Relaxed structures from a DFT study of Cr on Zr's site in HfZrO4 (P21)

They can include metastable forms and reference structures, such as a clean host or a free molecule. Learned potentials proposed many of the starting structures, and made any amorphous part.

A periodic cell (CrHf16O64Zr15, charge +2), relaxed in r2SCAN:
96
Lattice="-0.0046 0 10.5321 10.0993 0 5.2652 -0.0023 10.1551 5.266" pbc="T T T"
O 2.143 0.885 1.885
Cr 1.27 2.404 2.294
O 2.414 3.143 3.225
O 0.257 1.598 3.515
O 5.222 1.258 3.848
O 0.179 6.38 3.884
O 2.851 0.737 4.517
O 7.875 0.721 4.487
O 2.824 5.831 4.543
Hf 3.87 2.461 5.186
Hf 1.16 5.099 5.482
O 2.212 3.303 5.925
O 7.295 3.316 5.988
O 2.257 8.457 6.013
O 9.937 1.257 6.334
O 4.872 1.254 6.465
O 4.859 6.328 6.453
O 4.874 3.783 6.693
O 7.238 0.744 7.132
O 2.238 0.732 7.166
O 2.173 5.844 7.207
O 7.192 5.756 7.184
Zr 1.201 2.515 7.738
Zr 1.174 7.648 7.738
Zr 6.273 7.574 7.734
Zr 6.24 2.556 7.751
Zr 8.938 0.065 7.991
Zr 8.927 5.048 8.147
Zr 3.858 5.086 8.065
Zr 3.915 10.117 8.055
O 7.911 3.247 8.627
O 2.857 3.283 8.633
O 7.943 8.347 8.606
O 2.877 8.355 8.637
O 0.134 1.255 9.005
O 5.253 1.259 9.129
O 5.203 6.351 9.132
O 0.199 6.388 9.156
O 5.236 3.808 9.347
O 5.24 8.888 9.32
O 0.217 9.025 9.305
O 0.088 3.812 9.486
O 10.023 3.996 9.631
O 2.84 0.751 9.801
O 7.966 0.75 9.77
O 7.834 5.895 9.802
O 2.843 5.799 9.862
Hf 3.889 2.513 10.346
Hf 8.873 2.571 10.424
Hf 3.894 7.602 10.36
Hf 8.932 7.627 10.363
Hf 1.199 5.034 10.735
Hf 6.212 5.099 10.7
Hf 1.283 10.074 10.742
Hf 6.235 10.128 10.691
O 2.134 3.139 11.209
O 7.21 3.327 11.248
O 7.264 8.375 11.238
O 2.238 8.332 11.269
O 9.992 1.232 11.58
O 4.848 1.238 11.72
O 4.849 6.35 11.754
O 9.882 6.358 11.758
O 4.894 8.875 11.941
O 9.938 8.902 11.909
O 4.765 3.79 11.958
O 9.928 3.773 12.115
O 0.08 3.649 12.258
O 7.256 0.806 12.382
O 2.169 5.76 12.459
O 7.203 5.794 12.451
Zr 6.179 2.556 12.993
Zr 1.193 7.57 13.033
Zr 6.286 7.627 13.02
Zr 3.892 5.174 13.323
Zr 3.901 10.123 13.344
Zr 8.905 5.101 13.379
O 7.813 3.313 13.915
O 2.891 8.318 13.897
O 7.981 8.364 13.87
O 5.24 6.35 14.398
O 5.017 3.788 14.603
O 0.195 8.891 14.573
O 5.26 8.876 14.617
O 7.858 5.891 15.098
Hf 8.844 2.458 15.571
Hf 8.957 7.627 15.623
Hf 3.883 7.615 15.651
Hf 1.155 10.143 15.877
Hf 6.274 10.149 15.949
Hf 6.218 5.063 15.971
O 7.316 8.408 16.525
O 9.879 6.238 17.008
O 9.963 8.82 17.197
O 4.921 8.865 17.211
Zr 8.901 10.118 18.505

A periodic cell (CrHf16O64Zr15, atomic moments summing to 1.8 μB), relaxed in r2SCAN:
96
Lattice="-0.0046 0 10.5321 10.0993 0 5.2652 -0.0023 10.1551 5.266" pbc="T T T"
O 2.154 0.805 1.9
Cr 1.32 2.444 2.277
O 2.641 3.171 3.268
O 5.222 1.261 3.837
O 0.243 1.384 3.802
O 0.168 6.393 3.855
O 0.005 3.949 4.258
O 2.869 0.703 4.556
O 7.895 0.752 4.552
O 2.824 5.805 4.553
Hf 3.817 2.498 5.108
Hf 1.167 0.033 5.4
Hf 1.146 5.094 5.455
O 2.192 3.297 5.97
O 7.276 3.319 5.981
O 2.217 8.407 5.982
O 4.847 1.271 6.44
O 9.954 1.278 6.444
O 4.841 6.34 6.452
O 4.858 3.798 6.685
O 2.17 0.734 7.162
O 7.231 0.735 7.158
O 2.153 5.82 7.205
O 7.187 5.767 7.188
Zr 6.227 2.549 7.735
Zr 1.16 7.634 7.736
Zr 6.245 7.593 7.738
Zr 1.182 2.543 7.758
Zr 8.967 0.081 8.06
Zr 8.935 5.041 8.098
Zr 3.85 5.088 8.066
Zr 3.873 10.144 8.052
O 7.897 3.244 8.625
O 2.863 3.271 8.641
O 2.874 8.331 8.607
O 7.925 8.359 8.608
O 0.161 1.278 9.107
O 5.228 1.26 9.112
O 5.197 6.349 9.124
O 0.165 6.362 9.133
O 5.23 3.807 9.346
O 0.188 8.928 9.319
O 5.227 8.887 9.333
O 0.139 3.813 9.42
O 7.919 0.735 9.814
O 2.834 0.75 9.807
O 2.827 5.812 9.849
O 7.854 5.873 9.812
Hf 3.886 2.523 10.362
Hf 8.926 2.551 10.375
Hf 3.855 7.618 10.367
Hf 8.915 7.63 10.353
Hf 1.164 0.001 10.67
Hf 1.175 5.048 10.743
Hf 6.218 5.086 10.698
Hf 6.223 10.148 10.695
O 7.247 3.31 11.248
O 2.191 8.381 11.226
O 7.237 8.363 11.228
O 2.207 3.243 11.251
O 4.854 1.25 11.712
O 9.907 1.27 11.716
O 4.835 6.341 11.733
O 9.877 6.363 11.734
O 4.87 8.883 11.943
O 9.914 8.908 11.923
O 4.844 3.796 11.951
O 9.932 3.808 12.049
O 7.211 0.731 12.431
O 2.157 5.821 12.45
O 7.196 5.795 12.451
Zr 6.224 2.543 12.996
Zr 1.163 7.629 12.988
Zr 6.248 7.625 13.013
Zr 8.906 0.011 13.304
Zr 3.838 5.091 13.307
Zr 3.854 10.149 13.317
Zr 8.891 5.089 13.356
O 7.881 3.272 13.915
O 2.863 8.332 13.881
O 7.941 8.354 13.876
O 5.203 6.335 14.378
O 5.106 3.789 14.607
O 0.182 8.911 14.583
O 5.227 8.876 14.606
O 7.851 5.854 15.093
Hf 3.862 7.606 15.627
Hf 8.918 7.623 15.617
Hf 8.91 2.518 15.659
Hf 6.195 5.069 15.97
Hf 6.236 10.141 15.953
O 7.251 8.362 16.502
O 9.869 6.294 16.991
O 4.878 8.873 17.207
O 9.903 8.878 17.18
O 10.075 3.707 17.368

A periodic cell (CrHf16O64Zr15, charge -2, atomic moments summing to 3.5 μB), relaxed in r2SCAN:
96
Lattice="-0.0046 0 10.5321 10.0993 0 5.2652 -0.0023 10.1551 5.266" pbc="T T T"
O 2.168 0.363 1.924
Cr 1.337 2.404 2.38
O 2.892 3.222 3.354
O 0.233 1.338 3.893
O 5.264 1.277 3.881
O 0.193 6.403 3.856
O 0.056 3.936 4.175
O 2.891 0.701 4.585
O 7.913 0.728 4.579
O 2.855 5.79 4.572
Hf 3.849 2.541 5.068
Hf 6.227 0.01 5.448
Hf 1.162 0.061 5.416
Hf 1.151 5.098 5.433
O 7.193 3.24 5.939
O 2.145 8.23 5.886
O 2.179 3.273 5.968
O 4.843 1.266 6.48
O 9.95 1.306 6.483
O 4.851 6.342 6.455
O 4.844 3.815 6.671
O 2.147 0.71 7.196
O 7.223 0.713 7.19
O 2.132 5.768 7.217
O 7.202 5.767 7.187
Zr 6.218 2.549 7.725
Zr 1.178 2.569 7.745
Zr 6.244 7.6 7.73
Zr 1.191 7.656 7.708
Zr 3.865 0.017 8.065
Zr 8.985 0.09 8.065
Zr 3.845 5.087 8.075
Zr 8.959 5.061 8.059
Zr 3.882 10.121 8.084
O 2.902 3.231 8.617
O 7.91 3.24 8.604
O 2.934 8.228 8.595
O 7.941 8.346 8.589
O 0.178 1.301 9.145
O 5.236 1.269 9.14
O 5.221 6.342 9.116
O 0.177 6.382 9.13
O 0.221 3.83 9.309
O 5.235 3.812 9.345
O 0.213 8.927 9.308
O 5.254 8.874 9.348
O 2.847 0.746 9.841
O 7.913 0.737 9.83
O 7.869 5.869 9.82
O 2.849 5.782 9.859
Hf 8.92 7.636 10.347
Hf 3.856 2.552 10.391
Hf 8.943 2.567 10.354
Hf 3.866 7.596 10.377
Hf 6.224 0.006 10.696
Hf 6.229 5.083 10.695
Hf 1.144 5.061 10.754
O 7.256 3.292 11.242
O 2.195 8.381 11.209
O 7.236 8.351 11.222
O 2.197 3.291 11.261
O 4.841 1.266 11.742
O 4.867 6.342 11.716
O 9.883 6.365 11.73
O 9.892 1.307 11.754
O 4.878 3.804 11.94
O 4.87 8.886 11.949
O 9.885 8.903 11.909
O 9.917 3.827 11.978
O 7.199 0.714 12.451
O 2.153 5.836 12.456
O 7.211 5.784 12.458
Zr 6.233 2.554 13.011
Zr 6.243 7.621 13.006
Zr 1.165 7.672 12.978
Zr 8.915 0.044 13.34
Zr 3.805 5.026 13.332
Zr 8.927 5.106 13.338
O 7.941 3.262 13.892
O 2.896 8.333 13.86
O 7.95 8.347 13.863
O 5.211 6.337 14.377
O 5.241 3.81 14.597
O 0.185 8.922 14.571
O 5.248 8.888 14.598
O 7.886 5.845 15.1
Hf 3.873 7.593 15.607
Hf 8.933 7.652 15.606
Hf 8.951 2.577 15.658
Hf 6.217 5.07 15.966
Hf 1.166 10.154 15.977
O 7.247 8.358 16.49
O 9.913 6.419 17.003
O 9.754 3.913 17.073
O 4.869 8.868 17.191
O 9.904 8.941 17.172

A periodic cell (CrHf16O64Zr15, charge -4, atomic moments summing to 3.4 μB), relaxed in r2SCAN:
96
Lattice="-0.0046 0 10.5321 10.0993 0 5.2652 -0.0023 10.1551 5.266" pbc="T T T"
O 2.019 0.269 2.075
O 2.918 3.221 3.386
O 5.24 1.269 3.885
O 0.186 6.421 3.853
O 0.148 1.272 3.977
O 0.04 3.954 4.203
O 7.856 0.758 4.544
O 2.849 5.766 4.547
O 2.89 0.702 4.606
Hf 3.85 2.547 5.07
Hf 1.132 0.085 5.403
Hf 1.165 5.092 5.436
Hf 6.224 0.013 5.452
O 2.158 8.214 5.89
O 2.178 3.264 5.987
O 7.239 3.259 5.978
O 4.852 6.329 6.438
O 9.717 1.198 6.484
O 4.834 1.271 6.479
O 4.848 3.805 6.683
O 2.116 0.703 7.21
O 7.152 0.68 7.215
O 2.144 5.757 7.21
O 7.203 5.764 7.198
Zr 6.234 7.599 7.722
Zr 1.206 7.678 7.694
Zr 6.211 2.54 7.752
Zr 1.164 2.571 7.768
Zr 8.969 0.079 8.072
Zr 8.974 5.048 8.062
Zr 3.852 5.074 8.099
Zr 3.859 10.133 8.085
O 2.892 3.199 8.644
O 7.915 3.238 8.603
O 2.947 8.253 8.586
O 7.934 8.341 8.587
O 0.146 1.32 9.149
O 5.219 1.261 9.148
O 5.218 6.345 9.097
O 0.162 6.401 9.122
O 5.23 3.812 9.348
O 0.272 3.861 9.349
O 0.203 8.906 9.302
O 5.245 8.888 9.33
O 2.926 0.551 9.819
O 7.85 0.735 9.829
O 2.81 5.901 9.786
O 7.873 5.858 9.824
Hf 8.967 2.546 10.339
Hf 8.928 7.638 10.349
Hf 3.734 2.428 10.417
Hf 3.855 7.614 10.364
Hf 6.234 5.035 10.697
Hf 1.169 0.087 10.758
Hf 1.155 5.179 10.761
O 2.174 8.412 11.193
O 7.231 8.35 11.208
O 7.302 3.273 11.256
O 2.549 3.824 11.367
O 4.867 6.317 11.665
O 9.894 6.355 11.724
O 4.826 1.235 11.765
O 9.867 1.328 11.801
O 4.858 8.861 11.928
O 9.879 8.863 11.905
O 5.01 3.783 12.006
O 9.937 3.834 12.005
O 7.18 0.687 12.445
Cr 1.748 2.309 12.431
O 7.233 5.789 12.456
O 2.131 6.001 12.471
Zr 6.277 2.541 13.049
Zr 6.219 7.589 12.994
Zr 1.138 7.742 12.99
Zr 3.721 4.945 13.226
Zr 8.937 5.108 13.34
Zr 3.86 10.153 13.31
Zr 8.896 0.059 13.356
O 2.898 8.312 13.837
O 7.982 3.271 13.913
O 7.93 8.317 13.854
O 5.195 6.308 14.336
O 5.274 3.786 14.626
O 5.255 8.862 14.577
O 0.167 8.96 14.572
O 7.888 5.832 15.108
Hf 3.857 7.568 15.569
Hf 8.911 7.662 15.596
Hf 9.013 2.591 15.71
Hf 6.214 5.057 15.962
Hf 6.184 10.153 15.957
O 7.221 8.341 16.479
O 9.867 6.448 17.018
O 9.889 3.899 17.113
O 9.865 8.972 17.144
O 4.845 8.854 17.187

A periodic cell (CrHf16O64Zr15, charge -3, atomic moments summing to 1 μB), relaxed in r2SCAN:
96
Lattice="-0.0046 0 10.5321 10.0993 0 5.2652 -0.0023 10.1551 5.266" pbc="T T T"
O 2.143 0.445 1.96
Cr 1.316 2.285 2.324
O 2.834 3.238 3.34
O 0.224 1.347 3.879
O 5.316 1.254 3.92
O 0.194 6.401 3.852
O 0.052 3.935 4.178
O 2.862 0.744 4.596
O 7.932 0.717 4.594
O 2.851 5.804 4.576
Hf 3.821 2.53 5.047
Hf 6.217 0.009 5.447
Hf 1.152 0.067 5.413
Hf 1.154 5.093 5.433
O 7.207 3.248 5.943
O 2.166 8.267 5.906
O 2.188 3.291 5.976
O 4.824 1.275 6.487
O 9.903 1.286 6.506
O 4.845 6.342 6.456
O 4.856 3.819 6.67
O 2.131 0.71 7.208
O 7.198 0.706 7.196
O 2.135 5.771 7.214
O 7.2 5.766 7.186
Zr 6.213 2.546 7.727
Zr 6.241 7.608 7.724
Zr 1.193 7.651 7.71
Zr 1.178 2.568 7.75
Zr 3.862 0.024 8.06
Zr 8.975 0.075 8.067
Zr 3.851 5.083 8.069
Zr 8.96 5.058 8.058
Zr 3.908 10.124 8.097
O 2.907 3.229 8.604
O 7.913 3.241 8.598
O 2.927 8.25 8.6
O 7.951 8.343 8.589
O 5.234 1.267 9.139
O 5.217 6.338 9.108
O 0.173 6.372 9.125
O 0.192 1.307 9.163
O 0.216 3.827 9.326
O 5.244 3.813 9.346
O 0.226 8.923 9.303
O 5.276 8.852 9.336
O 2.854 0.744 9.845
O 7.906 0.749 9.831
O 7.871 5.869 9.819
O 2.849 5.785 9.853
Hf 8.944 2.57 10.348
Hf 8.926 7.641 10.345
Hf 3.869 2.557 10.388
Hf 3.861 7.603 10.364
Hf 1.178 0.01 10.728
Hf 6.226 0.003 10.693
Hf 6.229 5.09 10.698
Hf 1.16 5.056 10.756
O 2.229 3.32 11.241
O 7.268 3.308 11.242
O 7.236 8.34 11.225
O 2.196 8.393 11.21
O 4.864 1.271 11.735
O 4.866 6.351 11.708
O 9.877 6.357 11.725
O 9.883 1.309 11.757
O 4.881 3.811 11.941
O 4.862 8.891 11.938
O 9.889 8.895 11.899
O 9.927 3.828 11.987
O 2.149 5.857 12.45
O 7.199 0.703 12.457
O 7.209 5.783 12.46
Zr 6.221 2.546 13.008
Zr 6.233 7.62 12.997
Zr 1.162 7.682 12.977
Zr 3.779 5.015 13.332
Zr 8.923 5.098 13.338
Zr 8.92 0.044 13.353
O 7.942 3.251 13.894
O 2.896 8.34 13.86
O 7.952 8.337 13.863
O 5.219 6.33 14.383
O 5.215 3.801 14.592
O 0.194 8.926 14.57
O 5.256 8.889 14.581
O 7.887 5.829 15.104
Hf 3.878 7.601 15.602
Hf 8.937 7.643 15.602
Hf 8.952 2.569 15.668
Hf 6.207 5.064 15.965
O 7.255 8.351 16.483
O 9.903 6.405 17
O 9.82 3.87 17.121
O 4.87 8.877 17.155
O 9.899 8.939 17.162

A periodic cell (CrHf16O64Zr15, charge -3, atomic moments summing to 2.7 μB), relaxed in r2SCAN:
96
Lattice="-0.0046 0 10.5321 10.0993 0 5.2652 -0.0023 10.1551 5.266" pbc="T T T"
O 2.173 0.346 1.923
Cr 1.343 2.396 2.377
O 2.887 3.228 3.353
O 0.232 1.341 3.891
O 5.264 1.273 3.879
O 0.197 6.403 3.866
O 0.06 3.937 4.173
O 2.883 0.711 4.583
O 7.91 0.742 4.586
O 2.856 5.789 4.574
Hf 3.841 2.539 5.064
Hf 6.222 0.015 5.444
Hf 1.16 0.067 5.415
Hf 1.146 5.108 5.435
O 7.191 3.244 5.936
O 2.143 8.222 5.883
O 2.176 3.282 5.965
O 4.835 1.264 6.48
O 9.953 1.311 6.49
O 4.827 6.334 6.468
O 4.839 3.811 6.669
O 2.147 0.716 7.195
O 7.224 0.712 7.191
O 2.126 5.763 7.223
O 7.192 5.758 7.192
Zr 6.219 2.546 7.721
Zr 1.166 2.572 7.74
Zr 6.246 7.596 7.727
Zr 1.186 7.655 7.709
Zr 3.866 0.019 8.068
Zr 8.985 0.09 8.063
Zr 3.844 5.085 8.078
Zr 8.96 5.062 8.061
Zr 3.889 10.101 8.088
O 2.897 3.224 8.614
O 7.909 3.251 8.608
O 2.94 8.221 8.598
O 7.949 8.355 8.597
O 5.253 1.259 9.147
O 5.222 6.33 9.129
O 0.193 6.373 9.147
O 0.206 1.293 9.16
O 0.216 3.827 9.305
O 5.233 3.807 9.346
O 0.223 8.929 9.302
O 5.269 8.863 9.344
O 2.857 0.737 9.845
O 7.918 0.743 9.826
O 7.868 5.87 9.822
O 2.848 5.775 9.863
Hf 8.913 7.638 10.344
Hf 3.854 2.547 10.386
Hf 8.94 2.573 10.352
Hf 3.869 7.595 10.375
Hf 6.223 0.007 10.695
Hf 6.223 5.086 10.695
Hf 1.138 5.059 10.755
O 7.254 3.294 11.239
O 2.199 8.383 11.206
O 7.235 8.358 11.224
O 2.196 3.284 11.257
O 4.845 1.272 11.742
O 9.897 1.317 11.749
O 4.863 6.344 11.723
O 9.877 6.371 11.738
O 4.877 3.808 11.94
O 4.863 8.889 11.94
O 9.883 8.908 11.897
O 9.91 3.837 11.973
O 7.199 0.714 12.447
O 2.148 5.83 12.457
O 7.212 5.793 12.455
Zr 6.231 2.553 13.009
Zr 6.239 7.628 13.003
Zr 1.164 7.673 12.973
Zr 8.919 0.037 13.349
Zr 3.808 5.029 13.338
Zr 8.922 5.114 13.348
O 7.938 3.27 13.889
O 2.901 8.327 13.856
O 7.955 8.346 13.859
O 5.225 6.331 14.389
O 5.237 3.805 14.595
O 0.196 8.912 14.564
O 5.251 8.884 14.591
O 7.888 5.848 15.106
Hf 3.875 7.593 15.607
Hf 8.938 7.657 15.606
Hf 8.946 2.572 15.653
Hf 6.211 5.07 15.973
Hf 1.164 10.15 15.975
O 7.257 8.366 16.485
O 9.907 6.422 17.01
O 9.748 3.915 17.066
O 4.87 8.872 17.167
O 9.91 8.951 17.158

A periodic cell (CrHf16O64Zr15, charge -1, atomic moments summing to 2.7 μB), relaxed in r2SCAN:
96
Lattice="-0.0046 0 10.5321 10.0993 0 5.2652 -0.0023 10.1551 5.266" pbc="T T T"
O 2.183 0.664 1.92
Cr 1.271 2.355 2.254
O 2.797 3.2 3.311
O 5.242 1.259 3.849
O 0.225 1.36 3.818
O 0.17 6.397 3.852
O 0.014 3.945 4.225
O 2.875 0.698 4.572
O 7.907 0.753 4.578
O 2.826 5.814 4.572
Hf 3.805 2.527 5.051
Hf 1.161 0.044 5.408
Hf 6.22 0.005 5.437
Hf 1.141 5.088 5.444
O 2.177 3.285 5.975
O 7.245 3.3 5.966
O 2.195 8.352 5.959
O 4.843 1.274 6.449
O 9.966 1.293 6.461
O 4.839 6.35 6.457
O 4.846 3.817 6.672
O 2.151 0.719 7.181
O 7.227 0.735 7.172
O 2.136 5.795 7.212
O 7.191 5.775 7.191
Zr 6.208 2.557 7.723
Zr 1.168 7.633 7.733
Zr 6.241 7.6 7.742
Zr 1.177 2.556 7.754
Zr 3.86 0.01 8.05
Zr 8.954 0.068 8.066
Zr 3.841 5.085 8.069
Zr 8.94 5.052 8.076
Zr 3.884 10.142 8.065
O 2.879 3.248 8.628
O 7.89 3.243 8.617
O 2.89 8.297 8.602
O 7.928 8.365 8.605
O 0.176 1.289 9.131
O 5.233 1.265 9.121
O 5.197 6.346 9.117
O 0.165 6.368 9.135
O 5.228 3.811 9.342
O 0.193 8.925 9.32
O 5.237 8.875 9.349
O 0.17 3.824 9.374
O 2.85 0.741 9.822
O 7.916 0.727 9.826
O 7.848 5.884 9.819
O 2.829 5.792 9.859
Hf 3.875 2.536 10.374
Hf 8.924 2.559 10.361
Hf 3.855 7.605 10.374
Hf 8.91 7.634 10.352
Hf 6.212 5.089 10.697
Hf 1.15 5.052 10.756
O 2.183 3.231 11.249
O 7.251 3.306 11.246
O 2.186 8.379 11.22
O 7.239 8.365 11.236
O 4.859 1.262 11.72
O 9.9 1.291 11.725
O 4.846 6.343 11.721
O 9.878 6.366 11.73
O 4.857 3.801 11.937
O 4.864 8.885 11.948
O 9.911 8.911 11.926
O 9.921 3.818 12.022
O 7.21 0.726 12.442
O 2.145 5.824 12.456
O 7.197 5.787 12.458
Zr 6.228 2.554 13.001
Zr 6.228 7.612 13.009
Zr 1.16 7.651 12.986
Zr 8.912 0.034 13.329
Zr 3.788 5.022 13.331
Zr 8.902 5.096 13.348
O 7.915 3.262 13.905
O 2.872 8.337 13.874
O 7.936 8.343 13.871
O 5.193 6.328 14.38
O 5.19 3.794 14.602
O 0.183 8.915 14.585
O 5.235 8.88 14.602
O 7.865 5.846 15.101
Hf 3.864 7.603 15.615
Hf 8.918 7.637 15.617
Hf 8.931 2.559 15.668
Hf 6.193 5.076 15.968
Hf 6.228 10.148 15.96
Hf 1.179 10.152 15.952
O 7.244 8.358 16.499
O 9.881 6.36 16.996
O 4.874 8.877 17.205
O 9.899 8.912 17.183
O 9.937 3.802 17.255

A periodic cell (CrHf16O64Zr15, charge +1, atomic moments summing to 0.9 μB), relaxed in r2SCAN:
96
Lattice="-0.0046 0 10.5321 10.0993 0 5.2652 -0.0023 10.1551 5.266" pbc="T T T"
O 2.143 0.789 1.903
Cr 1.319 2.441 2.208
O 2.429 3.084 3.248
O 0.231 1.419 3.751
O 5.228 1.27 3.851
O 0.176 6.397 3.863
O 2.879 0.719 4.55
O 7.907 0.742 4.548
O 2.832 5.807 4.54
Hf 3.86 2.468 5.175
Hf 1.185 0.03 5.398
Hf 1.149 5.102 5.462
O 2.202 3.297 5.938
O 7.268 3.313 5.977
O 2.22 8.406 5.983
O 9.968 1.297 6.429
O 4.867 1.259 6.462
O 4.843 6.332 6.457
O 4.862 3.785 6.694
O 2.189 0.743 7.153
O 7.244 0.744 7.155
O 2.155 5.823 7.205
O 7.187 5.763 7.189
Zr 6.241 2.551 7.748
Zr 1.161 7.641 7.735
Zr 6.254 7.588 7.743
Zr 1.18 2.538 7.752
Zr 8.975 0.092 8.054
Zr 8.939 5.047 8.118
Zr 3.847 5.088 8.072
Zr 3.886 10.135 8.058
O 2.857 3.272 8.65
O 7.9 3.254 8.623
O 2.879 8.333 8.612
O 7.933 8.362 8.606
O 0.161 1.275 9.088
O 5.227 1.265 9.119
O 0.181 6.362 9.149
O 5.194 6.35 9.133
O 5.234 3.809 9.348
O 0.2 8.943 9.312
O 5.231 8.892 9.333
O 0.124 3.812 9.435
O 10.073 3.976 9.555
O 2.843 0.731 9.801
O 7.92 0.74 9.809
O 7.842 5.889 9.81
O 2.831 5.797 9.863
Hf 3.911 2.501 10.333
Hf 8.918 2.558 10.375
Hf 3.859 7.621 10.364
Hf 8.928 7.637 10.351
Hf 1.152 5.069 10.728
Hf 6.221 5.096 10.695
Hf 6.24 10.138 10.698
O 2.126 3.122 11.23
O 7.216 3.312 11.246
O 2.2 8.381 11.232
O 7.25 8.365 11.233
O 4.853 1.246 11.718
O 9.923 1.268 11.688
O 4.841 6.355 11.748
O 9.875 6.368 11.745
O 4.883 8.883 11.943
O 9.92 8.918 11.913
O 4.748 3.786 11.953
O 9.93 3.802 12.067
O 7.217 0.757 12.432
O 2.158 5.78 12.445
O 7.186 5.786 12.46
Zr 6.196 2.553 12.988
Zr 1.171 7.622 12.991
Zr 6.274 7.644 13.014
Zr 8.911 0.006 13.287
Zr 3.885 5.185 13.309
Zr 3.859 10.133 13.321
Zr 8.891 5.092 13.363
O 7.849 3.285 13.918
O 2.887 8.305 13.873
O 7.959 8.358 13.878
O 5.235 6.359 14.396
O 5.022 3.801 14.594
O 0.196 8.909 14.57
O 5.236 8.885 14.611
O 7.859 5.857 15.102
Hf 8.888 2.507 15.632
Hf 3.872 7.615 15.643
Hf 8.926 7.632 15.619
Hf 1.163 10.15 15.921
Hf 6.203 5.068 15.979
Hf 6.249 10.139 15.962
O 7.265 8.372 16.512
O 9.873 6.296 17
O 4.885 8.866 17.213
O 9.918 8.875 17.177
O 10.092 3.712 17.392

A periodic cell (CrHf16O64Zr15, charge -4, atomic moments summing to 3.4 μB), relaxed in r2SCAN:
96
Lattice="-0.0046 0 10.5321 10.0993 0 5.2652 -0.0023 10.1551 5.266" pbc="T T T"
O 2.09 0.409 1.963
Cr 2.003 2.289 2.596
Zr 3.887 0.064 2.844
O 2.584 3.783 3.717
O 0.174 6.372 3.784
O 5.386 1.236 3.976
O 0.217 1.283 3.987
O 7.925 0.69 4.588
O 2.908 0.569 4.699
Hf 3.808 2.457 4.927
Hf 1.32 4.921 5.334
Hf 1.126 0.026 5.454
Hf 6.237 0.009 5.479
O 7.186 3.233 5.94
O 2.18 8.315 5.93
O 2.2 3.144 6.044
O 9.822 1.209 6.453
O 4.816 1.298 6.495
O 4.865 6.382 6.458
O 4.87 3.858 6.681
O 7.199 0.693 7.221
O 2.169 5.713 7.167
O 7.203 5.77 7.187
O 2.099 0.654 7.258
Zr 6.195 2.552 7.724
Zr 1.207 7.596 7.686
Zr 6.238 7.624 7.743
Zr 1.184 2.537 7.794
Zr 3.865 0.053 8.068
Zr 9.024 0.096 8.077
Zr 8.956 5.019 8.05
Zr 3.867 5.087 8.075
O 2.924 3.231 8.627
O 7.886 3.212 8.609
O 2.924 8.229 8.579
O 7.951 8.319 8.594
O 5.23 1.29 9.144
O 0.165 6.343 9.088
O 5.229 6.346 9.121
O 0.178 1.282 9.181
O 0.232 3.806 9.323
O 0.219 8.88 9.319
O 5.243 3.825 9.366
O 5.259 8.873 9.353
O 10.053 3.936 9.492
O 7.903 0.736 9.832
O 2.841 5.81 9.83
O 7.853 5.856 9.818
O 2.838 0.771 9.88
Hf 8.932 2.536 10.384
Hf 3.861 2.569 10.415
Hf 3.846 7.622 10.35
Hf 8.958 7.571 10.353
Hf 6.249 0.01 10.702
Hf 6.223 5.097 10.711
Hf 1.136 0.013 10.752
Hf 1.165 5.04 10.766
O 2.241 3.36 11.248
O 2.176 8.346 11.219
O 7.26 8.326 11.224
O 7.247 3.305 11.269
O 4.914 1.283 11.709
O 9.95 6.294 11.663
O 4.886 6.394 11.713
O 9.861 1.281 11.817
O 9.893 8.837 11.939
O 9.954 3.775 12.001
O 4.852 3.862 11.964
O 4.874 8.913 11.954
O 2.193 5.888 12.432
O 7.209 0.703 12.464
O 7.23 5.802 12.464
Zr 6.173 2.554 13.029
Zr 1.179 7.665 12.999
Zr 6.266 7.655 12.992
Zr 8.942 5.054 13.306
Zr 8.902 0.028 13.374
Zr 3.837 5.158 13.381
O 7.934 3.242 13.899
O 7.956 8.35 13.874
O 2.913 8.385 13.863
O 5.254 6.379 14.402
O 5.211 3.819 14.569
O 0.194 8.897 14.603
O 5.271 8.928 14.583
O 7.896 5.815 15.101
O 2.852 6.027 15.12
Hf 8.938 7.612 15.603
Hf 3.896 7.697 15.641
Hf 8.956 2.561 15.691
Hf 6.216 5.069 15.98
O 7.256 8.342 16.489
O 9.935 6.403 16.978
O 9.753 3.903 17.068
O 4.889 8.916 17.2
O 9.894 8.913 17.192
